Relaxed point defects in YSnAuTi5Ge5Pt5 (Pmm2)

Each is one defect in a periodic cell, named by the atoms that it adds and removes. Nearby atoms may have rearranged, and its site needn't be the most stable one. Unless it was free, the lattice is the bulk crystal's, which may come from another functional.

One interstitial He atom (Au4Ge20HePt20Sn4Ti20Y4), relaxed in r2SCAN with the lattice free:
73
Lattice="0 8.6402 0 8.6223 -4.3201 0 0 12.9603 -18.1088" pbc="T T T"
He 0.002 15.117 -16.438
Au 6.465 8.638 -16.238
Au 2.162 12.958 -16.238
Au 6.465 12.956 -16.238
Au 2.162 17.277 -16.238
Ge 4.313 8.637 -14.77
Ti 2.16 10.797 -14.765
Ti 6.452 10.797 -14.755
Ge 0.002 12.936 -14.751
Ge 4.313 12.957 -14.77
Ti 2.174 15.117 -14.755
Ti 6.467 15.117 -14.765
Ge 0.002 17.299 -14.751
Pt 0.002 10.797 -13.325
Pt 4.31 10.797 -13.33
Pt 0.002 15.117 -13.332
Pt 4.317 15.117 -13.33
Ge 6.471 6.477 -11.875
Ti 0.002 8.634 -11.866
Ti 4.313 8.637 -11.869
Ge 2.156 10.797 -11.875
Ge 6.47 10.797 -11.876
Ti 0.002 12.96 -11.866
Ti 4.313 12.957 -11.869
Ge 2.156 15.117 -11.876
Pt 6.468 4.316 -10.449
Pt 2.159 8.636 -10.449
Pt 6.468 8.638 -10.449
Pt 2.159 12.958 -10.449
Ge 4.313 4.317 -8.987
Ti 2.158 6.477 -8.985
Ti 6.468 6.477 -8.986
Ge 0.002 8.637 -8.987
Ge 4.313 8.637 -8.987
Ti 2.158 10.797 -8.986
Ti 6.469 10.797 -8.985
Ge 0.002 12.957 -8.987
Pt 0.002 6.477 -7.563
Pt 4.313 6.477 -7.562
Pt 0.002 10.797 -7.563
Pt 4.313 10.797 -7.562
Ge 6.469 2.157 -6.104
Ti 4.313 4.317 -6.098
Ge 2.158 6.477 -6.104
Ge 6.469 6.477 -6.105
Ti 0.002 8.637 -6.099
Ti 4.313 8.637 -6.098
Ge 2.157 10.797 -6.105
Ti 0.002 12.958 -6.099
Pt 2.156 4.317 -4.682
Pt 6.47 4.318 -4.682
Pt 2.156 8.638 -4.682
Pt 6.47 8.637 -4.682
Ti 2.16 2.157 -3.218
Ti 6.476 2.157 -3.218
Ge 0.002 4.314 -3.206
Ge 4.313 4.317 -3.21
Ti 2.15 6.477 -3.218
Ti 6.466 6.477 -3.218
Ge 0.002 8.64 -3.206
Ge 4.313 8.637 -3.21
Pt 0.002 2.157 -1.814
Pt 4.324 2.157 -1.826
Pt 0.002 6.477 -1.815
Pt 4.303 6.477 -1.826
Sn 6.441 -2.163 -0.072
Sn 2.185 2.157 -0.072
Y 4.313 -0.003 -0.02
Sn 6.467 2.157 -0.026
Y 0.002 4.321 -0.022
Y 4.313 4.317 -0.02
Sn 2.16 6.477 -0.026
Y 0.002 8.633 -0.022
